Relaxed crystal structures

NaCuH2 (I-42d), relaxed in r2SCAN:
{"group": "I-42d", "cell": {"a": 4.854, "c": 7.198}, "sites": [["Na", "4a", 0, 0, 0], ["Cu", "4b", 0, 0, 0.5], ["H", "8d", 0.362, 0.25, 0.125]]}

NaLi3H4 (Pm-3m), relaxed in r2SCAN:
{"group": "Pm-3m", "cell": {"a": 4.272}, "sites": [["Na", "1a", 0, 0, 0], ["Li", "3c", 0, 0.5, 0.5], ["H", "1b", 0.5, 0.5, 0.5], ["H", "3d", 0.5, 0, 0]]}

NaAgH2 (I-42d), relaxed in r2SCAN:
{"group": "I-42d", "cell": {"a": 5.002, "c": 8.363}, "sites": [["Na", "4a", 0, 0, 0], ["Ag", "4b", 0, 0, 0.5], ["H", "8d", 0.3211, 0.25, 0.125]]}

RbNaAg2H4 (I-4), relaxed in r2SCAN:
{"group": "I-4", "cell": {"a": 5.52, "c": 8.016}, "sites": [["Na", "2a", 0, 0, 0], ["Rb", "2c", 0, 0.5, 0.25], ["Ag", "2b", 0, 0, 0.5], ["Ag", "2d", 0, 0.5, 0.75], ["H", "8g", 0.3664, 0.221, 0.1018]]}

NaLi3H4 (Cmmm), relaxed in r2SCAN:
{"group": "Cmmm", "cell": {"a": 8.494, "b": 6.012, "c": 2.998}, "sites": [["Na", "2a", 0, 0, 0], ["Li", "2b", 0.5, 0, 0], ["Li", "4f", 0.25, 0.25, 0.5], ["H", "4g", 0.26, 0, 0], ["H", "4j", 0, 0.2716, 0.5]]}

Cs2NaAgH4 (I-4), relaxed in r2SCAN:
{"group": "I-4", "cell": {"a": 6.375, "c": 8.384}, "sites": [["Cs", "2a", 0, 0, 0], ["Cs", "2c", 0, 0.5, 0.25], ["Ag", "2b", 0, 0, 0.5], ["Na", "2d", 0, 0.5, 0.75], ["H", "8g", 0.3955, 0.2796, 0.1171]]}

Rb2NaAgH4 (I-4), relaxed in r2SCAN:
{"group": "I-4", "cell": {"a": 6.188, "c": 8.034}, "sites": [["Rb", "2a", 0, 0, 0], ["Rb", "2c", 0, 0.5, 0.25], ["Ag", "2b", 0, 0, 0.5], ["Na", "2d", 0, 0.5, 0.75], ["H", "8g", 0.3676, 0.2832, 0.1183]]}

NaLi4H5 (I4/m), relaxed in PBEsol:
{"group": "I4/m", "cell": {"a": 6.596, "c": 4.201}, "sites": [["Na", "2a", 0, 0, 0], ["Li", "8h", 0.196, 0.4016, 0], ["H", "2b", 0, 0, 0.5], ["H", "8h", 0.3185, 0.1123, 0]]}

NaLi4H5 (I4/m), relaxed in r2SCAN:
{"group": "I4/m", "cell": {"a": 6.626, "c": 4.23}, "sites": [["Na", "2a", 0, 0, 0], ["Li", "8h", 0.1964, 0.4025, 0], ["H", "2b", 0, 0, 0.5], ["H", "8h", 0.3171, 0.1119, 0]]}
